Relaxed crystal structures

CoCl2 (Pa-3), relaxed in r2SCAN+rVV10:
{"group": "Pa-3", "cell": {"a": 6.021}, "sites": [["Co", "4a", 0, 0, 0], ["Cl", "8c", 0.3468, 0.3468, 0.3468]]}

CoCl2 (Fm-3m), relaxed in r2SCAN+rVV10:
{"group": "Fm-3m", "cell": {"a": 6.08}, "sites": [["Co", "4a", 0, 0, 0], ["Cl", "8c", 0.25, 0.25, 0.25]]}

CoCl2 (Pbca), relaxed in r2SCAN+rVV10:
{"group": "Pbca", "cell": {"a": 5.601, "b": 5.848, "c": 6.322}, "sites": [["Co", "4a", 0, 0, 0], ["Cl", "8c", 0.3386, 0.3288, 0.3684]]}

CoCl2 (Cmce), relaxed in r2SCAN+rVV10:
{"group": "Cmce", "cell": {"a": 3.536, "b": 6.08, "c": 11.578}, "sites": [["Co", "4a", 0, 0, 0], ["Cl", "8f", 0, 0.1661, 0.3856]]}

CoCl2 (P21/c), relaxed in r2SCAN+rVV10:
{"group": "P2_1/c", "cell": {"a": 5.992, "b": 6.033, "c": 6.05, "beta": 89.1}, "sites": [["Co", "2a", 0, 0, 0], ["Co", "2d", 0.5, 0, 0.5], ["Cl", "4e", 0.3463, 0.3432, 0.3499], ["Cl", "4e", 0.8479, 0.154, 0.6576]]}

MgCl2 (Pa-3), relaxed in r2SCAN+rVV10:
{"group": "Pa-3", "cell": {"a": 6.216}, "sites": [["Mg", "4a", 0, 0, 0], ["Cl", "8c", 0.3463, 0.3463, 0.3463]]}
